Relaxed surfaces of Cs2Ba3Mo3Re2O20 (I-4)

Miller indices refer to the conventional cell with roughly a = 5.7 Å, c = 33.9 Å. A slab's termination, or an adsorbate's site, needn't be the most stable one. Unless it was free, the lattice is the bulk crystal's, which may come from another functional.

A (001) slab (3 Ba, 2 Cs, 3 Mo, 20 O and 2 Re atoms), relaxed in r2SCAN:
30
Lattice="5.7267 0 0 0 5.7267 0 0 0 31.0656" pbc="T T F"
O 4.416 0.437 8.17
O 1.31 5.289 8.17
Cs 2.863 2.863 8.932
Re 0 0 9.194
O 0.493 1.371 10.141
O 5.234 4.356 10.141
O 3.582 1.249 11.438
O 2.145 4.477 11.438
Ba 0 2.863 12.433
Mo 2.863 0 12.451
O 1.547 0.742 13.406
O 4.179 4.985 13.406
O 4.154 2.145 14.548
O 1.573 3.582 14.548
Ba 0 0 15.533
Mo 2.863 2.863 15.533
O 2.145 1.573 16.518
O 3.582 4.154 16.518
O 4.985 1.547 17.66
O 0.742 4.179 17.66
Ba 2.863 0 18.633
Mo 0 2.863 18.614
O 1.249 2.145 19.628
O 4.477 3.582 19.628
O 4.356 0.493 20.924
O 1.371 5.234 20.924
Re 0 0 21.872
Cs 2.863 2.863 22.134
O 0.437 1.31 22.895
O 5.289 4.416 22.895

A (114) slab (9 Ba, 6 Cs, 9 Mo, 60 O and 6 Re atoms), relaxed in r2SCAN with the first 33 atoms held:
90
Lattice="8.0988 0 0 4.0494 18.8711 0 0 0 28.495" pbc="T T F"
O 4.451 15.673 12.127
O 5.389 1.609 12.197
O 3.487 3.69 12.448
O 9.767 9.687 12.885
O 4.627 8.246 12.99
Re 4.049 2.211 13.122
O 2.71 1.113 13.24
O 7.697 15.156 13.215
Cs 8.099 2.523 13.271
O 9.521 12.942 13.293
Ba 6.074 17.318 13.575
Mo 10.124 17.314 13.574
O 11.521 18.381 13.686
O 6.676 12.597 14.019
O 1.244 5.529 14.076
Ba 4.049 13.658 14.078
Mo 8.099 13.658 14.078
O 7.521 7.658 14.227
O 8.726 18.075 14.33
O 10.517 15.823 14.476
Ba 6.074 9.997 14.581
Mo 10.124 10.001 14.582
O 3.48 11.037 14.638
O 4.612 2.623 14.695
Cs 4.049 5.921 14.885
Re 8.099 6.233 15.034
O 6.855 5.046 15.093
O 8.668 10.699 15.35
O 2.381 8.487 15.41
O 5.68 15.334 15.505
O 8.501 13.935 15.785
O 5.389 18.742 15.854
O 7.536 1.953 16.106
O 1.095 3.646 8.243
O 6.113 18.436 8.337
O 7.076 5.461 8.555
O 6.623 2.769 9.202
Re 7.816 4.048 9.193
Cs 3.803 4.205 9.442
O 5.689 11.169 9.397
O 11.622 16.84 9.613
O 5.392 14.683 9.669
Mo 2.254 0.111 9.948
O 3.657 1.212 9.981
Ba 6.346 0.204 10.095
O 5.265 7.236 10.427
O 10.632 14.259 10.369
Mo 3.971 15.354 10.436
O 0.749 0.896 10.541
Ba 7.958 15.261 10.524
O 3.359 9.315 10.587
O 8.323 4.421 10.806
O 7.6 12.695 10.897
Mo 6.109 11.656 10.98
O 6.732 17.555 10.976
Cs 8.099 7.684 11.112
Ba 10.22 11.73 11.053
Re 4.017 7.926 11.39
O 2.799 6.712 11.5
O 4.633 12.357 11.758
O 6.563 10.192 11.869
O 9.723 17.052 11.857
O 5.807 7.967 16.42
O 8.713 6.493 16.642
Re 8.088 0.462 16.782
O 3.41 13.467 16.788
O 5.385 11.275 16.912
O 10.758 18.269 16.861
Cs 3.953 0.773 17.098
Ba 10.157 15.697 17.095
Mo 6.11 15.603 17.222
O 7.552 16.648 17.334
O 4.704 4.201 17.504
Ba 7.867 11.891 17.624
O 2.436 10.929 17.695
Mo 3.904 11.981 17.666
O 4.684 16.346 17.941
O 6.511 14.088 18.024
Mo 6.104 8.246 18.149
Ba 2.069 8.397 18.108
O 7.555 9.331 18.337
O 0.529 0.842 18.36
Cs 7.67 4.097 18.615
O 4.602 8.87 18.831
Re 3.767 4.418 18.943
O 2.924 5.946 18.916
O 6.467 6.718 18.892
O 2.592 3.151 18.978
O 4.234 12.406 19.281
O 4.812 4.255 20.293

A (103) slab (9 Ba, 6 Cs, 9 Mo, 60 O and 6 Re atoms), relaxed in r2SCAN with the first 32 atoms held:
90
Lattice="5.7267 0 0 -2.8634 19.0871 0 0 0 30.9875" pbc="T T F"
Ba 0 14.115 12.57
Cs 2.863 2.848 13.304
Ba 0 10.067 13.736
O 4.486 5.449 13.791
O 1.556 12.303 14.023
O 0.75 7.467 14.168
Cs 2.863 17.286 14.168
O 0.482 1.507 14.404
O -2.127 14.285 14.473
O 3.585 8.481 14.698
Mo 0 6.022 14.904
O 0.539 15.458 14.935
O 1.24 4.787 15.106
Mo 2.863 12.822 15.125
O -1.556 11.628 15.363
Re 0 1.867 16.016
O 4.371 2.95 15.959
O 1.573 9.981 16.091
Mo 2.863 8.778 16.293
O -0.75 6.29 16.503
Re 0 15.689 16.569
O -1.278 16.841 16.61
O 5.245 0.357 16.686
O 2.127 13.168 16.688
O 1.356 2.465 16.921
O 2.142 7.32 17.002
O 4.153 9.331 17.38
O -0.539 14.238 17.356
Ba 2.863 4.73 17.459
O 1.278 16.407 17.471
Ba 0 11.538 17.683
Cs 2.863 0.27 18.418
Cs 2.748 6.286 7.907
O -0.839 7.934 8.544
O 1.866 14.384 8.71
O 0.605 4.315 8.946
Ba 0.026 12.518 8.948
Cs -0.023 0.487 9.098
O -2.426 16.804 9.231
O 0.792 10.109 9.319
O 3.574 11.056 9.658
O 0.208 18.252 9.684
Mo 0.119 8.572 9.859
Mo 2.856 15.255 9.895
O 1.432 7.394 10.12
O -1.376 14.293 10.222
Re -0.008 4.479 10.56
O 4.419 5.623 10.58
O 5.074 2.94 10.999
O 1.547 12.488 11.068
Mo 2.855 11.284 11.239
O -0.797 8.727 11.39
O 1.982 15.546 11.406
Re -0.09 18.341 11.383
O 1.527 0.424 11.635
O 1.269 4.879 11.66
O 2.176 9.818 11.99
O -0.587 16.851 12.121
O 1.324 18.958 12.159
O -1.553 11.881 12.273
Ba 2.883 7.243 12.377
Ba 0.008 7.514 18.771
O 4.368 2.882 18.986
O 1.54 9.724 19.094
O 0.718 4.906 19.164
O 3.527 11.775 19.49
Cs 2.933 14.755 19.497
O 3.627 6.054 19.835
Mo 0.022 3.458 19.933
O 1.307 2.236 20.026
Mo 2.865 10.293 20.145
O 0.612 12.706 20.118
O 4.24 9.152 20.33
O -2.018 17.93 20.286
O 1.455 7.478 21.171
O 4.419 0.417 21.265
Mo 2.871 6.412 21.409
O -0.543 3.684 21.581
Re -2.777 18.544 21.71
O 2.202 10.526 21.756
Re 0.25 13.121 21.776
O -0.863 14.428 21.757
Ba 2.881 2.466 22.079
O 2.308 4.915 22.14
O 3.981 7.184 22.531
Ba -0.029 9.192 22.471
O 1.689 13.675 22.51
O 1.192 0.424 22.648
O 2.418 17.228 22.647
O -0.432 11.77 22.653

A (116) slab (12 Ba, 8 Cs, 12 Mo, 80 O and 8 Re atoms), relaxed in r2SCAN with the first 52 atoms held:
120
Lattice="8.0988 0 0 0 20.931 0 0 0 30.1181" pbc="T T F"
O 5.389 20.926 12.696
O 2.805 5.224 12.85
Cs 0 6.122 12.799
O 3.648 15.506 12.768
Re 4.049 6.403 12.999
O 2.627 12.847 13.112
Ba 2.025 10.189 13.211
Mo 6.074 10.192 13.213
O 3.487 2.001 13.307
O 7.529 11.202 13.449
Ba 0 13.88 13.356
Mo 4.049 13.88 13.356
Ba 2.025 17.572 13.5
Mo 6.074 17.568 13.498
O 2.71 20.256 13.636
Re 4.049 0.426 13.712
O 6.431 8.556 13.764
O 7.472 18.6 13.795
Cs 0 0.708 13.913
O 4.619 10.745 14.091
O 6.468 15.943 14.126
O 4.676 18.186 14.376
O 4.627 6.392 14.636
O 1.668 7.829 14.785
O 4.451 13.855 15.085
O 1.631 15.282 15.054
O 1.244 3.527 15.231
O 4.612 0.557 15.333
O 7.521 5.597 15.752
O 1.423 10.963 15.756
O 1.34 18.576 15.993
O 6.855 2.874 16.147
Cs 4.049 3.772 16.096
O 7.697 13.156 16.065
Re 0 4.053 16.297
O 6.676 10.496 16.41
Mo 2.025 7.842 16.511
Ba 6.074 7.838 16.509
O 7.536 20.582 16.604
O 3.48 8.852 16.747
Mo 0 11.53 16.653
Ba 4.049 11.53 16.653
Mo 2.025 15.218 16.796
Ba 6.074 15.222 16.798
O 6.759 17.906 16.934
Re 0 19.007 17.01
O 2.381 6.206 17.061
O 3.422 16.25 17.093
Cs 4.049 19.288 17.21
O 0.569 8.394 17.389
O 2.419 13.592 17.424
O 0.627 15.836 17.674
O 1.678 12.233 8.335
O 2.035 19.592 8.544
O 1.263 8.311 8.614
O 1.018 2.76 9.144
O 7.308 10.218 9.053
O 1.364 15.636 9.28
Cs 4.094 8.63 9.425
O 6.871 7.493 9.546
Re 8.041 8.749 9.626
O 7.609 17.783 9.56
O 6.868 4.345 9.716
O 6.589 15.119 9.809
O 6.589 1.578 9.87
Mo 2.085 12.468 9.978
Ba 6.181 12.499 10.05
Re 7.702 2.903 10.118
O 3.572 13.511 10.068
Ba 3.937 16.083 10.144
Mo 8.024 16.17 10.119
Mo 2.226 19.827 10.229
Cs 3.739 2.98 10.411
Ba 6.334 19.88 10.385
O 3.634 20.897 10.463
O 2.56 10.887 10.618
O 0.594 13.01 10.852
O 2.645 18.235 10.982
O 0.731 20.506 10.959
O 0.497 8.853 11.272
O 5.697 10.2 11.491
O 0.066 3.005 11.786
O 5.661 17.614 11.761
O 5.288 5.874 11.931
O 0.331 16.171 11.862
O 3.472 7.942 12.437
O 5.477 13.311 12.465
O 0.61 4.027 17.925
O 5.805 5.532 17.965
O 5.734 12.968 18.277
O 4.486 1.568 18.365
O 0.428 11.506 18.376
O 0.534 19.096 18.643
O 5.4 8.682 19.014
O 3.452 10.888 19.287
O 5.43 16.06 19.321
Cs 7.491 1.356 19.394
Mo 6.095 5.525 19.719
Ba 2.062 5.678 19.705
O 2.45 8.242 19.738
O 2.342 0.43 19.756
Ba 7.89 9.191 19.819
Re 3.615 1.588 19.866
Mo 3.931 9.264 19.889
Mo 6.146 12.903 20.024
Ba 2.108 13.04 19.978
O 2.905 3.157 20.138
O 7.555 6.549 20.089
O 3.785 18.174 20.091
O 6.446 3.893 20.201
O 7.606 13.874 20.36
O 4.596 6.036 20.493
O 6.491 11.259 20.541
O 2.749 15.609 20.464
Re 4.223 16.558 20.473
Cs 0.003 16.807 20.655
O 4.73 13.513 20.872
O 4.703 1.142 21.116
O 4.269 9.393 21.552
O 4.958 16.591 22.017

A (112) slab (9 Ba, 6 Cs, 9 Mo, 60 O and 6 Re atoms), relaxed in r2SCAN with the first 41 atoms held:
90
Lattice="8.0988 0 0 0 17.5193 0 0 0 30.0948" pbc="T T F"
O 5.68 0.066 12.689
O 3.48 13.201 12.738
Mo 2.025 12.177 12.9
Ba 6.074 12.173 12.899
O 7.521 9.811 13.042
Re 4.049 4.253 13.098
Cs 0 4.589 13.178
O 1.244 7.697 13.338
O 0.402 16.275 13.254
O 2.71 3.204 13.443
O 0.569 13.019 13.505
Cs 4.049 8.25 14.048
O 2.381 10.869 14.025
Re 0 8.586 14.128
O 7.472 1.73 14.213
Ba 2.025 0.667 14.327
Mo 6.074 0.663 14.326
O 6.855 7.437 14.433
O 3.648 15.996 14.426
O 4.612 4.984 14.551
O 4.676 1.565 14.907
O 5.472 13.848 14.965
O 5.718 10.579 15.245
O 6.468 16.912 15.52
O 0.578 9.192 15.648
Ba 0 14.711 15.583
Mo 4.049 14.711 15.583
O 2.627 13.662 15.746
O 7.536 4.624 16.069
O 1.34 2.535 16.259
O 1.631 16.649 16.628
O 7.529 12.265 16.678
Ba 2.025 11.237 16.838
Mo 6.074 11.241 16.839
Re 0 3.317 17.038
O 3.472 8.875 16.981
Cs 4.049 3.653 17.118
O 4.451 15.339 17.194
O 5.294 6.762 17.278
O 6.759 2.268 17.382
O 4.619 12.083 17.444
O 7.409 6.39 7.844
O 1.259 4.404 8.098
O 3.276 10.139 8.72
Re 8.027 5.169 8.876
O 2.12 0.727 8.976
Cs 3.955 5.406 9.053
O 6.73 4.047 9.237
O 5.444 8.417 9.203
Re 4.291 9.476 9.934
Cs 0.392 9.166 9.964
O 3.708 2.659 10.285
O 0.489 5.952 10.319
Mo 2.292 1.584 10.447
Ba 6.386 1.689 10.583
O 7.599 16.925 10.556
O 5.16 10.699 10.83
O 0.786 2.474 10.859
O 3.309 8.521 10.987
O 1.345 14.813 11.041
O 1.654 11.433 11.376
O 2.693 0.388 11.742
Mo 8.023 15.624 11.66
O 6.571 14.554 11.791
Ba 3.915 15.581 11.76
O 3.518 5.532 12.078
O 5.427 3.461 12.395
O 6.459 9.955 17.988
O 3.508 0.797 18.133
Cs 8.09 7.288 18.148
Re 4.063 7.664 18.083
Ba 6.104 17.334 18.116
Mo 2.064 17.276 18.249
O 7.448 15.082 18.278
O 2.821 6.517 18.416
O 0.567 4.04 18.484
O 0.641 0.625 18.806
O 1.298 12.946 18.862
O 1.793 9.606 19.038
Ba 3.782 13.739 19.409
Mo 7.926 13.809 19.446
O 2.46 15.963 19.356
O 4.732 8.288 19.558
O 6.443 12.802 19.706
Ba 6.008 10.462 20.608
Mo 2.028 10.25 20.683
O 3.436 11.426 20.653
O 0.173 14.558 20.935
O 0.443 10.858 21.222
O 2.492 8.953 21.702

A (112) slab (15 Ba, 10 Cs, 15 Mo, 100 O and 10 Re atoms), relaxed in r2SCAN with the first 41 atoms held:
150
Lattice="8.0988 0 0 0 17.5193 0 0 0 37.9743" pbc="T T F"
O 1.631 16.649 16.628
O 7.529 12.265 16.678
Ba 2.025 11.237 16.838
Mo 6.074 11.241 16.839
Re 0 3.317 17.038
O 3.472 8.875 16.981
Cs 4.049 3.653 17.118
O 4.451 15.339 17.194
O 5.294 6.762 17.278
O 6.759 2.268 17.382
O 4.619 12.083 17.444
Cs 0 7.314 17.987
O 6.431 9.933 17.965
Re 4.049 7.65 18.067
O 3.422 0.794 18.153
Mo 2.025 17.246 18.266
Ba 6.074 17.25 18.267
O 2.805 6.501 18.373
O 7.697 15.061 18.366
O 0.563 4.048 18.49
O 0.627 0.629 18.847
O 1.423 12.912 18.904
O 1.668 9.643 19.185
Mo 0 13.775 19.522
Ba 4.049 13.775 19.522
O 2.419 15.976 19.46
O 4.627 8.256 19.588
O 6.676 12.726 19.686
O 3.487 3.688 20.009
O 5.389 1.599 20.198
O 3.48 11.329 20.617
O 5.68 15.713 20.568
Mo 2.025 10.305 20.779
Ba 6.074 10.301 20.778
O 7.521 7.939 20.921
Re 4.049 2.381 20.978
Cs 0 2.717 21.057
O 0.402 14.403 21.134
O 1.244 5.826 21.217
O 2.71 1.332 21.322
O 0.569 11.147 21.384
O 0.875 4.729 7.78
O 6.714 6.397 7.95
Cs 3.73 5.211 8.827
Re 7.696 5.27 8.798
O 5.933 9.553 8.8
O 3.375 10.717 8.852
O 2.534 0.984 9.043
O 6.662 3.959 9.301
Re 4.489 9.743 9.718
Cs 0.654 9.222 9.779
O 3.75 8.197 9.991
O 0.286 6.076 10.172
Mo 2.484 1.677 10.607
O 7.619 16.949 10.644
O 3.92 2.753 10.733
Ba 6.558 1.769 10.941
O 0.961 2.581 10.851
O 1.333 14.811 11.133
O 4.89 10.464 11.258
O 1.602 11.334 11.483
Mo 8 15.619 11.729
O 2.645 0.342 11.802
O 3.496 5.422 11.805
O 6.558 14.538 11.795
Ba 3.907 15.537 11.757
O 5.648 3.692 12.642
O 3.486 13.151 12.729
O 5.579 17.466 12.771
Re 4.039 4.273 12.971
Cs 0.267 4.802 13.038
O 7.464 9.78 12.96
Mo 2.018 12.129 12.963
Ba 6.089 12.185 13.01
O 1.324 7.787 13.246
O 2.806 3.088 13.303
O 0.307 16.243 13.357
O 0.558 12.975 13.574
Cs 4.159 8.367 13.736
O 7.433 1.675 14.007
Re 0.018 8.591 14.04
O 2.439 10.87 14.13
O 6.931 7.373 14.314
Ba 2.012 0.648 14.375
Mo 6.068 0.6 14.356
O 4.164 5.194 14.421
O 3.625 15.951 14.432
O 4.708 1.513 14.986
O 5.473 13.829 14.997
O 5.718 10.582 15.242
O 0.522 9.213 15.578
Ba 0.015 14.704 15.618
Mo 4.042 14.684 15.604
O 6.531 16.919 15.596
O 2.623 13.64 15.779
O 7.549 4.601 16.033
O 1.328 2.515 16.26
Cs 4.028 6.353 21.905
O 2.372 8.993 21.906
Re 8.067 6.682 21.99
O 7.507 17.416 21.998
O 6.817 5.519 22.204
Ba 2.036 16.349 22.187
Mo 6.109 16.364 22.169
O 3.656 14.143 22.255
O 4.601 3.089 22.446
O 5.465 11.993 22.805
O 4.736 17.273 22.788
O 5.733 8.666 23.098
Ba 0.022 12.881 23.439
Mo 4.054 12.87 23.425
O 6.533 15.115 23.384
O 0.501 7.237 23.549
O 2.64 11.82 23.654
O 1.368 0.6 24.238
O 7.863 2.88 24.196
O 1.691 14.838 24.393
O 7.443 10.461 24.481
Ba 1.953 9.308 24.648
Mo 6.042 9.384 24.672
O 3.642 7.04 24.799
O 4.499 13.517 25.016
Re 0.14 1.467 25.11
Cs 4.014 1.881 25.224
O 6.747 0.59 25.349
O 5.276 4.852 25.266
O 4.545 10.165 25.264
O 6.513 8.154 25.855
Ba 6.109 15.553 25.925
Re 4.073 5.851 25.991
Mo 2.059 15.451 26.039
O 3.514 16.478 26
O 7.474 13.296 26.118
Cs 8.052 5.449 26.161
O 2.774 4.765 26.313
O 0.782 2.039 26.592
O 1.252 11.082 26.634
O 0.627 16.336 26.565
O 1.951 7.69 26.869
O 2.399 14.117 27.131
Ba 3.741 11.891 27.163
Mo 7.92 11.984 27.254
O 4.762 6.485 27.456
O 6.413 11.011 27.513
Ba 6.009 8.673 28.449
Mo 2.084 8.384 28.512
O 3.432 9.615 28.5
O 0.218 12.677 28.758
O 0.462 8.951 28.98
O 2.561 7.135 29.583

A (118) slab (12 Ba, 8 Cs, 12 Mo, 80 O and 8 Re atoms), relaxed in r2SCAN with the first 60 atoms held:
120
Lattice="8.0988 0 0 4.0494 23.5136 0 0 0 30.7416" pbc="T T F"
O 9.73 19.084 12.599
O 9.521 14.709 12.688
Mo 2.025 11.513 12.998
Ba 6.074 11.51 12.995
O 2.381 9.817 13.314
O 6.676 14.156 13.27
O 7.697 16.838 13.302
O 3.48 12.48 13.373
O 0.563 1.676 13.745
Ba 4.049 15.145 13.656
Mo 8.099 15.145 13.656
O 8.676 7.551 13.874
O 8.668 11.937 13.944
O 9.438 22.214 13.991
O 5.294 4.631 14.061
O 5.718 8.953 14.223
Ba 6.074 18.78 14.317
Mo 10.124 18.777 14.314
O 10.517 17.079 14.708
O 3.422 19.757 14.753
O 6.759 21.418 14.828
O 3.487 0.601 14.877
O 2.805 3.856 14.877
O 3.472 6.608 14.867
Cs 8.099 4.752 14.952
Re 8.099 22.498 15.058
Re 4.049 5.003 15.19
O 8.726 19.265 15.27
Cs 4.049 22.749 15.295
O 8.501 14.878 15.364
O 5.68 16.295 15.534
O 5.472 11.92 15.623
Ba 2.025 8.721 15.93
Mo 6.074 8.724 15.933
O 6.431 7.027 16.249
O 2.627 11.366 16.206
O 3.648 14.048 16.237
O 7.529 9.691 16.309
Mo 4.049 12.356 16.592
Ba 8.099 12.356 16.592
O 8.662 22.4 16.681
O 4.627 4.762 16.809
O 4.619 9.148 16.88
O 5.389 19.425 16.926
O 1.244 1.842 16.996
O 1.668 6.163 17.158
Mo 6.074 15.988 17.25
Ba 10.124 15.991 17.253
O 6.468 14.29 17.644
O 7.472 16.967 17.689
O 6.855 1.066 17.812
O 7.521 3.818 17.803
O 10.809 18.629 17.763
O 11.585 21.325 17.812
Cs 4.049 1.963 17.888
Re 4.049 19.709 17.993
Re 8.099 2.213 18.126
O 4.676 16.476 18.206
Cs 8.099 19.959 18.231
O 4.451 12.088 18.3
O 5.321 10.375 8.119
O 5.721 14.16 8.462
O 3.138 12.055 8.803
O 2.914 9.256 8.968
Cs 8.158 10.406 9.067
Re 3.988 10.586 9.182
O 6.142 21.44 9.671
O 5.421 17.453 9.865
Mo 6.153 14.197 10.116
Ba 10.232 14.227 10.182
O 7.625 15.245 10.324
O 10.651 16.857 10.32
O 3.565 19.537 10.439
O 6.671 12.56 10.541
O 4.555 10.533 10.825
Ba 8.001 17.78 10.785
Mo 3.982 17.863 10.769
O 1.252 1.738 11.009
O 9.279 7.38 11.118
O 4.657 14.592 11.058
O 9.753 11.756 11.293
Mo 6.352 21.479 11.369
Ba 10.455 21.521 11.585
O 7.782 22.493 11.712
O 6.773 0.709 11.81
O 7.495 9.38 11.915
O 6.738 19.801 11.925
O 7.367 3.431 12.03
O 6.772 6.655 12.025
Cs 4.008 7.69 11.962
Re 8.052 1.859 12.134
Cs 3.981 1.997 12.236
O 4.868 22.074 12.187
Re 8.055 7.768 12.262
O 4.391 17.621 12.495
O 9.772 13.549 18.398
O 9.461 9.19 18.545
Ba 6.281 6.1 18.742
Mo 2.117 5.875 18.846
O 2.558 4.199 19.021
O 7.485 11.338 19.094
O 6.542 8.624 19.168
O 3.572 6.885 19.281
Ba 3.859 9.541 19.403
Mo 7.992 9.658 19.478
O 4.626 19.55 19.607
O 0.53 2.016 19.74
O 8.756 6.206 19.784
O 9.446 16.491 19.875
Mo 10.188 13.214 20.113
Ba 6.145 13.376 20.091
O 2.434 11.509 20.372
O 3.542 14.133 20.593
O 6.783 15.849 20.944
O 7.764 18.465 20.921
O 8.771 13.686 21.042
O 8.306 9.561 21.148
Re 8.235 16.819 21.08
Cs 4.03 17.036 21.261
O 8.971 16.65 22.615

A (110) slab (9 Ba, 6 Cs, 9 Mo, 60 O and 6 Re atoms), relaxed in r2SCAN with the first 46 atoms held:
90
Lattice="8.0988 0 0 -4.0494 17.0449 0 0 0 31.2904" pbc="T T F"
O 6.468 2.127 13.01
O 1.34 5.355 13.002
O 5.294 9.702 13.016
O -1.668 12.946 12.952
O 1.423 16.062 13.177
Ba 0 0 13.579
Mo 4.049 0 13.579
Re 0 6.296 13.579
Cs 4.049 6.641 13.579
Cs 0 10.404 13.579
Re 4.049 10.749 13.579
O -1.423 16.062 13.981
O 1.631 2.127 14.149
O 2.805 9.702 14.142
O 6.759 5.355 14.157
O 1.668 12.946 14.206
O 0.563 7.343 14.823
O 4.627 11.69 14.919
O 4.451 0.983 15.002
O 3.422 4.099 15.247
O 3.48 14.918 15.21
Mo 2.025 3.086 15.604
Ba 6.074 3.09 15.604
Ba -2.025 13.955 15.604
Mo 2.025 13.959 15.604
O 0.627 4.099 15.96
O 0.569 14.918 15.998
O 7.697 0.983 16.206
O -0.578 11.69 16.289
O 3.487 7.343 16.384
O 2.381 12.946 17.001
O 2.419 2.127 17.059
O 5.389 5.355 17.051
O 1.244 9.702 17.066
O -2.627 16.062 17.227
Mo 0 0 17.628
Ba 4.049 0 17.628
Re 4.049 6.296 17.628
Cs 0 6.641 17.628
Cs 4.049 10.404 17.628
Re 0 10.749 17.628
O 2.627 16.062 18.03
O 5.68 2.127 18.198
O 2.71 5.355 18.206
O -1.244 9.702 18.191
O -2.381 12.946 18.256
O -0.722 11.603 8.068
O 2.824 7.412 8.173
O 1.846 10.496 8.289
O 4.901 5.538 8.365
Re 0.382 10.835 9.127
Re 3.646 6.337 9.229
Cs -0.409 6.317 9.323
Cs 4.652 10.328 9.332
O -0.349 9.362 9.682
O 2.462 5.214 9.859
O 5.961 1.88 10.213
O -2.605 12.906 10.261
O 4.357 7.29 10.492
O 0.744 11.847 10.506
O -0.391 3.912 11.122
O -0.675 14.842 11.118
Mo 6.199 3.016 11.473
O 4.768 4.097 11.628
Mo -2.134 13.954 11.564
Ba 2.281 3.205 11.653
Ba 1.853 13.991 11.695
O 4.504 14.976 11.959
O 3.599 1.033 12.239
O 3.444 11.681 12.248
O -0.565 7.306 12.308
O 4.617 7.331 18.869
O 0.62 11.678 18.953
O 0.44 0.95 19.063
O -0.646 14.991 19.236
O -0.515 4.048 19.302
Ba 2.122 3.111 19.523
Ba 1.833 14.009 19.537
Mo 6.146 3.056 19.657
Mo -2.08 13.968 19.665
O 4.738 4.039 20.04
O 3.537 0.999 20.112
O 4.417 14.744 20.086
O -1.598 12.926 20.93
O 6.575 1.991 20.999
O 1.345 15.963 21.263
Ba 3.865 16.865 21.482
Mo -0.154 16.986 21.531
O -1.659 16.118 21.869
O 4.178 0.949 22.879
